Relaxed structures from a DFT study of interstitial H near the interface of HfO2/SiO2 on Si0.75Ge0.25(001) strained to Si

They can include metastable forms and reference structures, such as a clean host or a free molecule. Learned potentials proposed many of the starting structures, and made any amorphous part.

A periodic cell (Ge22H5Hf33O130Si100, net moment 1 μB), relaxed in r2SCAN:
290
Lattice="10.8885 0 0 0 10.8885 0 1.0626 -0.3853 38.1647" pbc="T T T"
O 2.887 2.664 0.112
Si 1.624 1.638 0.235
Si 4.075 3.776 0.168
O 8.337 8.089 0.183
Si 9.486 9.243 0.191
Si 2.022 7.033 0.274
Si 4.105 9.363 0.286
Si 9.168 3.543 0.431
Si 7.219 6.939 0.39
Si 7.54 1.773 0.451
Si 0.271 8.116 1.497
Ge 2.849 0.013 1.568
Si 8.529 0.024 1.634
Si 5.705 2.724 1.595
Si 3.095 5.447 1.595
Ge 5.613 8.144 1.649
Ge 0.104 2.7 1.691
Ge 8.329 5.336 1.727
Si 4.323 1.334 2.927
Ge 1.574 4.159 2.939
Si 9.831 6.753 2.934
Si 1.54 9.481 2.978
Ge 7.042 9.583 2.964
Si 9.798 1.276 3.145
Si 6.935 4.045 3.122
Si 4.342 6.751 3.087
Ge 2.95 2.704 4.347
Ge 8.429 8.123 4.348
Si 5.634 0.005 4.384
Si 8.371 2.677 4.42
Si 0.222 5.455 4.413
Si 2.93 8.149 4.369
Si 5.668 5.432 4.502
Si 0.275 10.819 4.461
Si 7.002 1.332 5.749
Si 1.581 6.803 5.741
Si 1.607 1.337 5.793
Si 4.276 4.07 5.774
Si 9.753 4.06 5.769
Si 7.057 6.793 5.81
Si 4.302 9.507 5.762
Si 9.763 9.491 5.765
Ge 8.375 -0.034 7.144
Ge 5.63 2.684 7.145
Si 2.982 0.007 7.162
Si 0.229 2.7 7.158
Ge 2.922 5.442 7.166
Si 8.427 5.439 7.166
Ge 0.199 8.111 7.166
Si 5.676 8.159 7.165
Si 9.754 1.339 8.524
Ge 7.015 4.089 8.536
Si 4.333 6.787 8.542
Ge 1.585 9.533 8.536
Si 4.308 1.337 8.582
Si 1.558 4.07 8.551
Si 9.737 6.768 8.595
Si 7.023 9.501 8.563
Si 5.705 -0.003 9.937
Si 11.053 -0.031 9.915
Si 2.963 2.759 9.907
Si 8.375 8.15 9.949
Ge 8.373 2.669 9.955
Si 5.647 5.436 9.95
Si 11.108 5.417 9.953
Ge 2.978 8.144 9.959
Si 1.566 1.363 11.137
Si 9.713 4.085 11.289
Si 1.574 6.776 11.328
Si 6.998 6.797 11.294
Si 4.386 9.532 11.29
Si 7.013 1.313 11.4
Si 4.323 4.082 11.362
Si 9.708 9.513 11.356
Ge 2.97 0.076 12.523
Ge 11.068 2.628 12.557
Ge 8.343 5.442 12.71
Si 2.988 5.505 12.709
Si 11.108 8.149 12.688
Si 8.348 -0.055 12.805
Si 5.674 2.702 12.773
Ge 5.694 8.161 12.758
Ge 1.571 4.047 13.89
Si 1.653 9.565 13.884
Si 4.297 1.306 14.089
Si 9.774 1.29 14.074
Si 9.754 6.82 14.087
Si 6.99 4.072 14.179
Si 4.242 6.887 14.193
Ge 7.044 9.495 14.356
Si 2.647 2.482 15.248
Si 10.93 5.184 15.248
Si 0.551 0.146 15.311
Si 8.717 2.935 15.344
Si 3.263 8.746 15.372
Si 5.066 10.393 15.413
Si 5.841 5.734 15.465
Si 8.265 7.806 15.64
O 1.576 1.348 15.738
O 9.828 4.07 15.798
O 7.075 6.721 15.884
H 0.814 5.794 16.349
O 3.06 3.29 16.586
O 8.188 2.161 16.677
O 11.193 10.217 16.711
H 5.314 -0.066 16.819
O 2.481 8.633 16.837
O 5.103 5.407 16.877
O 8.909 8.058 17.125
Si 1.279 9.344 17.702
O 6.489 3.559 18.007
Si 2.593 3.364 18.14
Si 7.859 2.707 18.174
O 1.071 3.966 18.242
O 10.032 5.89 18.155
Si 5.32 4.644 18.285
Si 9.79 7.478 18.378
O 11.227 8.223 18.383
O 2.678 1.88 18.744
O 9.232 3.451 18.653
O 3.836 4.197 18.796
Si 10.504 4.478 18.829
O 1.958 10.255 18.847
O 7.416 1.509 19.134
O 5.956 5.566 19.447
Si 2.059 0.747 19.704
O 9.004 7.734 19.793
O 11.444 1.269 20.051
O 6.648 10.075 20.151
Si 7.515 0.548 20.425
O 10.725 4.738 20.391
O 9.115 0.271 20.585
O 2.922 0.567 21.047
Si 6.388 5.199 20.974
Si 10.375 1.039 21.221
O 7.83 4.533 21.229
Si 9.195 8.002 21.391
Hf 5.982 8.816 21.504
O 5.278 4.172 21.597
O 6.389 6.677 21.659
O 10.373 8.962 21.729
O 7.067 1.216 21.814
O 3.241 5.765 21.824
Hf 9.709 4.472 22.009
O 4.126 8.236 21.992
O 10.021 2.428 22.053
O 9.317 6.591 22.238
O 7.861 8.589 22.217
O 2.854 3.145 22.325
O 1.536 7.698 22.32
Si 3.882 4.376 22.357
O 11.021 0.286 22.501
Si 3.006 7.198 22.526
O 5.36 10.303 22.749
Hf 3.151 1.04 22.964
O 11.288 4.824 23.306
Hf 0.684 9.242 23.29
Hf 7.58 6.664 23.5
O 2.574 9.96 23.455
Hf 6.571 0.865 23.71
O 4.899 1.979 23.75
O 1.583 1.819 23.889
O 3.83 4.617 24.011
O 6.466 5.036 23.972
Hf 10.427 1.547 24.13
O 8.855 4.88 24.104
O 8.402 1.997 24.162
O 3.349 7.233 24.201
O 5.871 7.648 24.173
Hf 1.837 3.836 24.34
Hf 4.424 9.223 24.316
O 11.457 7.844 24.829
Hf 10.424 6.049 24.899
O 8.726 7.473 24.948
O 10.627 10.606 24.893
Hf 5.032 5.945 25.14
O 6.221 10.164 25.056
O 3.716 0.345 25.217
Hf 7.491 3.624 25.172
O 10.993 3.082 25.415
O 1.374 5.494 25.626
O 6.577 1.691 25.708
Hf 4.535 2.216 25.888
O 2.71 3.021 26.058
O 5.579 4.031 26.072
Hf 2.153 7.327 26.182
O 3.714 8.787 26.209
O 6.682 6.304 26.475
O 3.754 6.031 26.665
O 8.594 9.779 26.687
O 9.777 6.012 26.763
Hf 6.816 -0.225 26.927
O 1.449 0.783 26.995
Hf 8.292 7.606 26.953
O 1.285 9.132 27.039
Hf 10.516 10.43 26.953
O 7.984 3.785 27.057
Hf 3.011 10.486 27.096
O 9.908 1.461 27.188
Hf 0.93 2.724 27.328
O 4.69 0.903 27.509
O 6.47 8.851 27.734
Hf 6.502 4.945 28.051
O 1.951 6.918 28.236
O 9.973 7.961 28.176
O 10.38 3.932 28.339
O 7.259 1.153 28.352
Hf 8.868 2.518 28.54
O 2.229 3.805 28.477
O 4.895 3.703 28.592
Hf 3.379 5.474 28.661
O 8.012 6.204 28.694
Hf 9.943 5.866 28.913
O 5.206 6.424 29.014
O 10.619 10.344 29.021
Hf 0.837 8.525 29.142
O 2.773 9.769 29.06
Hf 5.583 1.902 29.357
O 0.9 1.886 29.469
O 7.287 3.494 29.549
Hf 5.714 8.376 29.561
O 5.395 10.537 29.852
O 3.7 1.55 30.023
O 11.06 6.946 30.267
O 9.273 1.91 30.427
Hf 2.317 2.979 30.364
O 2.887 5.105 30.544
O 7.335 8.216 30.522
Hf 10.89 0.499 30.729
Hf 3.594 10.433 30.742
O 9.505 4.711 30.835
O 0.89 9.364 31.041
O 4.37 8.529 31.088
O 5.827 2.526 31.366
Hf 7.896 3.253 31.561
O 1.905 0.874 31.736
O 0.995 3.698 31.802
Si 10.515 4.528 32.077
Si 7.657 8.388 32.097
O 7.012 4.941 32.221
O 3.472 3.377 32.258
Hf 11.112 7.874 32.286
O 9.844 0.03 32.365
O 2.336 7.21 32.409
O 9.118 7.818 32.354
O 7.411 9.928 32.496
Si 4.808 2.569 32.647
Hf 2.47 5.177 32.62
O 7.779 1.664 32.738
O 11.178 5.819 32.772
O 4.229 1.054 32.877
O 6.436 7.585 32.901
O 3.089 9.851 32.92
Si 8.395 0.217 33.042
O 9.594 3.633 33.118
O 4.646 5.948 33.104
Hf 3.965 7.981 33.129
Si 2.67 0.525 33.183
Si 6.295 5.94 33.234
O 5.505 3.214 33.972
O 11.145 8.69 34.096
O 1.874 0.971 34.45
O 2.369 5.162 34.579
O 8.361 0.049 34.673
O 7.08 5.857 34.668
Si 9.825 3.409 34.794
O 3.329 7.592 34.987
O 11.232 2.728 35.08
O 9.543 4.912 35.346
O 3.629 2.287 35.432
O 8.554 2.588 35.358
O 9.182 7.469 35.416
Si 5.169 2.646 35.488
Si 10.697 8.103 35.514
Si 8.413 6.048 35.582
Si 2.365 6.415 35.59
Si 7.814 1.187 35.673
O 6.198 1.383 35.655
Si 1.933 2.128 35.719
O 11.744 6.931 35.904
H 1.927 3.329 36.59
O 5.52 3.657 36.755
O 10.771 9.177 36.772
O 1.947 0.968 36.992
O 2.817 5.859 37.059
O 7.841 5.959 37.115
O 8.205 0.732 37.176
H 10.667 3.622 37.269
H 5.829 9.564 37.259
O 4.065 7.871 37.986

A periodic cell (Ge22H5Hf33O130Si100, charge -1), relaxed in r2SCAN:
290
Lattice="10.8885 0 0 0 10.8885 0 1.0626 -0.3853 38.1647" pbc="T T T"
O 2.819 2.744 0.073
O 8.259 8.157 0.137
Si 9.124 3.568 0.181
Si 4.032 3.831 0.243
Si 9.452 9.261 0.225
Si 1.563 1.736 0.345
Si 1.997 7.066 0.309
Si 4.067 9.393 0.317
Si 7.206 6.95 0.423
Si 7.527 1.827 0.499
Si 0.221 8.115 1.516
Ge 2.798 0.048 1.567
Si 8.483 0.041 1.641
Si 5.66 2.74 1.614
Si 3.039 5.482 1.642
Ge 5.573 8.149 1.645
Ge 10.836 2.777 1.666
Ge 8.304 5.274 1.668
Si 4.267 1.366 2.947
Si 9.756 6.731 2.932
Ge 1.488 4.167 2.952
Si 1.485 9.505 2.984
Ge 7.001 9.592 2.973
Si 9.753 1.296 3.146
Si 6.888 4.082 3.117
Si 4.301 6.784 3.117
Ge 2.88 2.721 4.342
Ge 8.374 8.12 4.335
Si 5.588 0.022 4.371
Si 8.317 2.698 4.402
Si 0.169 5.479 4.415
Si 2.879 8.179 4.373
Si 5.618 5.446 4.512
Si 0.217 10.833 4.466
Si 6.955 1.352 5.741
Si 1.53 6.823 5.746
Si 1.554 1.347 5.8
Si 4.215 4.084 5.774
Si 9.702 4.072 5.767
Si 7.009 6.805 5.82
Si 4.258 9.529 5.766
Si 9.709 9.491 5.762
Ge 8.327 -0.02 7.126
Ge 5.579 2.696 7.13
Si 2.937 0.024 7.161
Si 11.064 2.712 7.153
Si 8.381 5.449 7.165
Ge 2.871 5.459 7.158
Ge 11.037 8.122 7.161
Si 5.629 8.173 7.163
Si 9.706 1.347 8.519
Si 1.51 4.083 8.546
Ge 6.967 4.096 8.531
Si 4.285 6.798 8.539
Ge 1.539 9.543 8.533
Si 4.266 1.351 8.581
Si 9.694 6.776 8.595
Si 6.98 9.517 8.558
Si 5.663 0.008 9.932
Si 11.009 -0.019 9.904
Ge 8.327 2.677 9.944
Si 2.919 2.773 9.897
Si 5.603 5.447 9.939
Si 8.333 8.164 9.94
Si 11.065 5.426 9.95
Ge 2.933 8.154 9.951
Si 1.525 1.373 11.13
Si 9.672 4.089 11.284
Si 1.534 6.785 11.327
Si 6.956 6.808 11.285
Si 4.343 9.54 11.286
Si 6.974 1.322 11.397
Si 4.282 4.093 11.355
Si 9.669 9.523 11.35
Ge 2.929 0.085 12.509
Ge 11.03 2.637 12.546
Si 2.95 5.512 12.705
Ge 8.305 5.453 12.693
Ge 5.654 8.168 12.749
Si 11.069 8.161 12.682
Si 8.312 -0.044 12.8
Si 5.633 2.711 12.762
Ge 1.538 4.049 13.889
Si 1.618 9.574 13.883
Si 4.261 1.309 14.077
Si 9.744 1.297 14.071
Si 9.717 6.826 14.079
Si 6.958 4.08 14.165
Si 4.212 6.887 14.191
Ge 7.01 9.5 14.351
Si 2.618 2.48 15.236
Si 10.892 5.19 15.233
Si 0.522 0.158 15.308
Si 8.687 2.948 15.325
Si 3.234 8.747 15.357
Si 5.029 10.395 15.402
Si 5.818 5.736 15.453
Si 8.23 7.81 15.63
O 1.546 1.356 15.759
O 9.791 4.082 15.812
O 7.041 6.727 15.903
H 0.769 5.801 16.342
O 3.056 3.278 16.586
O 8.156 2.176 16.67
O 11.167 10.23 16.722
H 5.262 -0.062 16.812
O 2.454 8.631 16.836
O 5.1 5.385 16.881
O 8.881 8.049 17.13
Si 1.256 9.345 17.688
Si 2.586 3.356 18.128
O 6.466 3.533 18.073
Si 7.851 2.697 18.169
O 1.061 3.951 18.243
O 10.02 5.887 18.178
Si 5.303 4.636 18.286
Si 9.771 7.478 18.367
O 11.202 8.231 18.391
O 9.22 3.442 18.666
O 2.676 1.88 18.758
O 3.817 4.197 18.805
Si 10.496 4.466 18.817
O 1.943 10.243 18.851
O 7.447 1.478 19.128
O 5.935 5.565 19.458
Si 2.055 0.735 19.695
O 8.992 7.723 19.801
O 11.444 1.261 20.063
O 6.661 10.055 20.153
Si 7.525 0.531 20.42
O 10.726 4.709 20.389
O 9.119 0.24 20.616
O 2.917 0.549 21.046
Si 6.387 5.175 20.967
Si 10.382 1.017 21.23
O 7.831 4.515 21.236
Si 9.195 7.976 21.393
Hf 5.998 8.783 21.484
O 5.285 4.142 21.601
O 6.389 6.646 21.674
O 7.065 1.202 21.808
O 3.251 5.74 21.828
O 10.369 8.934 21.75
Hf 9.716 4.447 21.997
O 4.145 8.213 22.036
O 10.027 2.401 22.073
O 9.321 6.564 22.244
O 7.859 8.559 22.226
O 2.855 3.123 22.332
O 1.548 7.677 22.318
Si 3.889 4.349 22.357
O 11.035 0.262 22.509
Si 3.013 7.168 22.534
O 5.387 10.263 22.742
Hf 3.149 1.014 22.955
O 11.293 4.797 23.311
Hf 0.691 9.215 23.294
Hf 7.585 6.624 23.502
O 2.582 9.935 23.455
Hf 6.578 0.835 23.7
O 4.904 1.944 23.748
O 1.59 1.794 23.897
O 3.84 4.586 24.013
O 6.472 4.994 23.978
Hf 10.435 1.52 24.134
O 8.861 4.849 24.117
O 8.409 1.963 24.17
O 3.35 7.194 24.208
O 5.881 7.604 24.201
Hf 1.846 3.809 24.34
Hf 4.438 9.181 24.295
O 11.464 7.808 24.826
Hf 10.432 6.013 24.905
O 10.636 10.58 24.902
O 8.736 7.436 24.954
Hf 5.043 5.907 25.147
O 6.224 10.133 25.054
O 3.719 0.318 25.214
Hf 7.502 3.59 25.176
O 11.003 3.058 25.425
O 1.385 5.463 25.631
O 6.583 1.656 25.708
Hf 4.544 2.18 25.888
O 2.72 2.991 26.061
O 5.588 3.994 26.085
Hf 2.16 7.299 26.177
O 3.719 8.756 26.195
O 6.708 6.251 26.481
O 3.764 6.007 26.667
O 8.604 9.753 26.69
O 9.797 5.98 26.778
Hf 6.818 -0.259 26.923
O 1.458 0.758 27.005
Hf 8.305 7.568 26.953
O 1.283 9.101 27.031
Hf 10.523 10.402 26.962
O 8.001 3.741 27.064
Hf 3.02 10.456 27.071
O 9.926 1.436 27.192
Hf 0.944 2.697 27.331
O 4.697 0.865 27.509
O 6.491 8.798 27.708
Hf 6.52 4.897 28.058
O 1.959 6.892 28.234
O 9.976 7.929 28.189
O 7.272 1.12 28.35
O 10.394 3.899 28.364
Hf 8.883 2.478 28.545
O 2.249 3.775 28.479
O 4.917 3.651 28.608
Hf 3.388 5.454 28.659
O 8.027 6.159 28.712
Hf 9.96 5.834 28.932
O 5.235 6.37 29.003
O 2.769 9.716 29.029
O 10.624 10.318 29.037
Hf 0.837 8.494 29.147
Hf 5.61 1.869 29.378
O 0.929 1.852 29.499
Hf 5.772 8.313 29.544
O 7.313 3.459 29.566
O 5.424 10.478 29.818
O 3.734 1.499 30.043
O 11.084 6.914 30.272
O 9.289 1.864 30.43
Hf 2.357 2.956 30.368
O 2.911 5.097 30.537
O 7.393 8.196 30.511
Hf 3.619 10.357 30.679
Hf 10.906 0.473 30.754
O 9.554 4.65 30.907
O 4.399 8.454 31.02
O 0.912 9.342 31.05
O 5.854 2.5 31.395
Hf 7.946 3.227 31.572
O 1.955 0.84 31.747
O 1.059 3.67 31.818
Si 10.58 4.481 32.143
Si 7.723 8.381 32.084
O 3.506 3.364 32.222
O 7.081 4.912 32.221
O 9.177 7.8 32.338
Hf 11.172 7.855 32.323
O 9.882 0.087 32.434
O 2.399 7.203 32.431
O 7.479 9.925 32.461
Hf 2.52 5.171 32.627
Si 4.836 2.589 32.677
O 7.796 1.673 32.766
O 11.248 5.797 32.791
O 3.222 9.822 32.835
O 6.5 7.573 32.887
O 4.267 1.097 33.018
Si 8.409 0.224 33.09
Si 2.753 0.458 33.143
O 4.732 5.924 33.063
Hf 4.082 7.936 33.103
O 9.754 3.566 33.231
Si 6.38 5.919 33.238
O 5.436 3.304 34.01
O 11.142 8.782 34.067
O 1.92 0.754 34.449
O 2.497 5.187 34.576
O 7.187 5.838 34.646
O 8.247 0.037 34.705
Si 9.967 3.404 34.929
O 3.498 7.599 34.962
O 11.505 2.851 35.202
O 8.73 2.483 35.362
O 9.629 4.905 35.404
O 9.276 7.45 35.384
O 3.472 2.518 35.462
Si 5.098 2.767 35.541
Si 10.758 8.154 35.504
O 6.163 1.522 35.648
Si 1.945 1.924 35.594
Si 8.488 6.051 35.62
Si 2.493 6.454 35.583
Si 7.781 1.209 35.729
O 11.882 7.024 35.745
O 5.432 3.753 36.793
O 10.815 9.178 36.785
O 1.882 1.188 37.028
O 2.857 5.891 37.056
O 7.856 5.989 37.106
O 8.094 0.755 37.227
H 5.786 9.591 37.28
H 11.072 5.325 37.689
H 11.245 6.048 37.783
O 4.013 7.917 37.987

A periodic cell (Ge22H5Hf33O130Si100, charge -1), relaxed in r2SCAN:
290
Lattice="10.8885 0 0 0 10.8885 0 1.0626 -0.3853 38.1647" pbc="T T T"
O 8.026 8.34 0.046
O 2.817 2.763 0.084
H 10.163 6.658 0.21
Si 9.384 9.247 0.158
Si 4.038 3.842 0.251
Si 2.036 7.059 0.253
Si 4.029 9.437 0.343
Si 1.573 1.74 0.357
Si 7.135 7.024 0.393
Si 7.492 1.788 0.524
Si 9.087 3.595 0.513
Si 10.855 7.707 1.133
Ge 2.724 0.027 1.625
Si 5.646 2.742 1.639
Si 3.078 5.523 1.649
Si 8.538 0.05 1.661
Ge 5.528 8.184 1.674
Ge 10.922 2.779 1.764
Ge 8.237 5.423 1.751
Si 1.348 9.414 2.932
Si 4.24 1.358 2.954
Ge 1.538 4.232 2.995
Si 9.753 6.779 3.006
Ge 7.005 9.622 2.976
Si 6.862 4.105 3.14
Si 9.765 1.311 3.203
Si 4.285 6.829 3.164
Si 5.588 0.044 4.383
Si 8.323 2.738 4.429
Ge 2.905 2.751 4.369
Ge 8.392 8.192 4.376
Si 2.846 8.256 4.367
Si 0.278 -0.041 4.472
Si 0.186 5.52 4.452
Si 5.62 5.491 4.538
Si 1.559 1.388 5.823
Si 6.953 1.385 5.754
Si 4.229 4.122 5.802
Si 9.717 4.11 5.793
Si 7.026 6.85 5.838
Si 1.55 6.878 5.764
Si 4.261 9.546 5.777
Si 9.731 9.564 5.786
Ge 8.334 0.028 7.149
Si 2.952 0.06 7.17
Ge 5.59 2.731 7.151
Si 11.08 2.753 7.18
Ge 2.88 5.504 7.175
Si 8.395 5.491 7.182
Si 5.64 8.212 7.182
Ge 11.044 8.167 7.175
Si 9.717 1.389 8.54
Ge 6.981 4.135 8.546
Ge 1.552 9.583 8.546
Si 4.275 1.384 8.597
Si 1.522 4.127 8.566
Si 4.3 6.835 8.557
Si 9.707 6.819 8.612
Si 6.993 9.553 8.575
Si 5.674 0.043 9.947
Si 11.02 0.016 9.919
Si 2.931 2.809 9.91
Ge 8.339 2.718 9.961
Si 5.616 5.482 9.954
Si 11.079 5.47 9.966
Ge 2.943 8.192 9.964
Si 8.345 8.202 9.956
Si 1.536 1.41 11.142
Si 9.685 4.13 11.296
Si 1.546 6.825 11.342
Si 6.969 6.845 11.297
Si 4.354 9.576 11.299
Si 6.986 1.358 11.409
Si 4.293 4.126 11.368
Si 9.682 9.558 11.366
Ge 2.94 0.12 12.52
Ge 11.041 2.673 12.556
Si 2.96 5.546 12.715
Ge 8.318 5.491 12.704
Si 11.081 8.197 12.699
Si 8.322 -0.009 12.811
Si 5.644 2.744 12.775
Ge 5.664 8.204 12.76
Ge 1.549 4.082 13.9
Si 1.631 9.609 13.894
Si 4.272 1.34 14.089
Si 9.757 1.331 14.08
Si 9.729 6.86 14.093
Si 6.972 4.114 14.171
Si 4.223 6.919 14.199
Ge 7.02 9.535 14.362
Si 2.627 2.51 15.243
Si 10.904 5.222 15.246
Si 0.534 0.19 15.318
Si 8.699 2.982 15.329
Si 3.245 8.776 15.365
Si 5.038 10.426 15.415
Si 5.829 5.766 15.458
Si 8.236 7.842 15.636
O 1.554 1.389 15.774
O 9.803 4.113 15.826
O 7.046 6.761 15.916
H 0.782 5.832 16.355
O 3.069 3.307 16.592
O 8.16 2.206 16.67
O 11.174 10.256 16.729
H 5.27 -0.031 16.826
O 2.459 8.648 16.84
O 5.109 5.404 16.883
O 8.887 8.077 17.139
Si 1.262 9.365 17.689
Si 2.593 3.379 18.131
O 6.466 3.547 18.088
Si 7.854 2.716 18.17
O 1.065 3.968 18.244
O 10.025 5.907 18.18
Si 5.306 4.655 18.287
Si 9.777 7.498 18.369
O 11.207 8.253 18.398
O 9.223 3.461 18.672
O 2.688 1.902 18.76
O 3.82 4.223 18.812
Si 10.5 4.484 18.814
O 1.955 10.261 18.851
O 7.457 1.489 19.123
O 5.941 5.587 19.457
Si 2.067 0.753 19.689
O 8.994 7.734 19.803
O 0.567 1.278 20.058
O 6.672 10.062 20.143
Si 7.536 0.539 20.411
O 10.732 4.726 20.388
O 9.13 0.246 20.606
O 2.929 0.561 21.04
Si 6.391 5.184 20.962
Si 10.391 1.025 21.22
O 7.835 4.525 21.232
Si 9.197 7.983 21.393
Hf 6.005 8.789 21.47
O 5.29 4.148 21.591
O 6.392 6.653 21.675
O 7.076 1.205 21.802
O 3.254 5.745 21.817
O 10.369 8.942 21.752
Hf 9.719 4.453 21.989
O 4.154 8.217 22.036
O 10.031 2.407 22.067
O 9.325 6.571 22.244
O 7.859 8.565 22.225
O 2.858 3.128 22.324
Si 3.893 4.353 22.345
O 1.554 7.685 22.306
O 11.046 0.269 22.498
Si 3.018 7.173 22.525
O 5.393 10.267 22.731
Hf 3.155 1.019 22.948
O 11.297 4.8 23.303
Hf 0.698 9.221 23.286
O 2.59 9.939 23.448
Hf 7.588 6.624 23.497
Hf 6.583 0.837 23.691
O 4.91 1.947 23.741
O 1.595 1.797 23.89
O 3.844 4.59 24.002
O 6.477 4.992 23.97
Hf 10.44 1.523 24.122
O 8.865 4.85 24.111
O 8.414 1.965 24.163
O 3.352 7.194 24.199
O 5.885 7.602 24.202
Hf 1.852 3.812 24.329
Hf 4.444 9.18 24.283
O 11.469 7.81 24.816
Hf 10.436 6.016 24.892
O 8.74 7.439 24.947
O 10.64 10.581 24.89
O 6.23 10.132 25.042
Hf 5.047 5.905 25.137
O 3.726 0.319 25.209
Hf 7.508 3.591 25.168
O 11.006 3.058 25.414
O 1.388 5.463 25.622
O 6.588 1.653 25.702
Hf 4.55 2.179 25.882
O 2.725 2.991 26.049
O 5.594 3.993 26.078
Hf 2.165 7.299 26.164
O 3.724 8.755 26.185
O 6.713 6.245 26.473
O 3.767 6.004 26.655
O 8.607 9.751 26.679
O 9.798 5.973 26.765
Hf 6.822 -0.263 26.911
Hf 8.306 7.566 26.942
Hf 10.526 10.398 26.949
O 1.462 0.754 26.993
O 1.287 9.099 27.02
O 8.005 3.735 27.058
Hf 3.025 10.453 27.061
O 9.93 1.432 27.181
Hf 0.946 2.692 27.314
O 4.702 0.861 27.503
O 6.496 8.793 27.698
Hf 6.521 4.89 28.048
O 1.964 6.888 28.221
O 9.979 7.926 28.173
O 7.278 1.111 28.342
O 10.398 3.89 28.352
Hf 8.887 2.47 28.535
O 2.251 3.767 28.464
O 4.918 3.639 28.596
Hf 3.39 5.447 28.642
O 8.029 6.154 28.702
Hf 9.961 5.828 28.91
O 5.236 6.362 28.992
O 2.774 9.71 29.017
O 10.626 10.314 29.025
Hf 0.842 8.488 29.131
Hf 5.613 1.857 29.366
O 0.933 1.842 29.491
Hf 5.774 8.306 29.533
O 7.311 3.445 29.556
O 5.426 10.469 29.81
O 3.738 1.486 30.037
O 11.087 6.904 30.252
O 9.29 1.854 30.423
Hf 2.365 2.945 30.351
O 2.918 5.081 30.52
O 7.391 8.19 30.506
Hf 10.911 0.464 30.744
Hf 3.619 10.347 30.671
O 9.549 4.642 30.881
O 4.404 8.447 31.01
O 0.919 9.336 31.033
O 5.857 2.483 31.391
Hf 7.941 3.213 31.557
O 1.955 0.832 31.748
O 1.06 3.659 31.794
Si 10.582 4.474 32.106
Si 7.724 8.374 32.079
O 3.51 3.352 32.212
O 7.084 4.9 32.21
O 9.183 7.803 32.325
Hf 11.178 7.838 32.296
O 9.888 0.074 32.43
O 2.405 7.186 32.391
O 7.479 9.918 32.46
Hf 2.523 5.159 32.605
Si 4.838 2.577 32.673
O 7.807 1.668 32.771
O 11.243 5.784 32.767
O 3.222 9.811 32.828
O 6.508 7.559 32.884
O 4.269 1.087 33.02
Si 8.415 0.215 33.084
Si 2.755 0.447 33.141
O 4.735 5.912 33.059
Hf 4.075 7.923 33.09
O 9.756 3.553 33.195
Si 6.383 5.905 33.23
O 5.439 3.295 34.006
O 11.193 8.708 34.06
O 1.932 0.744 34.458
O 2.465 5.17 34.55
O 7.191 5.807 34.638
O 8.259 0.029 34.702
Si 9.98 3.392 34.871
O 3.458 7.587 34.93
O 11.51 2.848 35.189
O 8.784 2.462 35.386
O 9.635 4.872 35.398
O 9.285 7.409 35.351
O 3.486 2.505 35.466
Si 5.112 2.764 35.542
Si 10.768 8.107 35.498
O 6.191 1.528 35.645
Si 1.955 1.924 35.592
Si 8.492 6.022 35.611
Si 2.488 6.424 35.576
Si 7.802 1.202 35.724
O 11.875 6.974 35.823
O 10.771 9.187 36.725
O 5.446 3.746 36.796
O 1.851 1.243 37.049
O 2.966 5.844 37.004
O 7.867 5.951 37.101
O 8.121 0.76 37.227
H 10.628 3.613 37.34
H 5.783 9.654 37.334
O 4.021 7.943 37.954
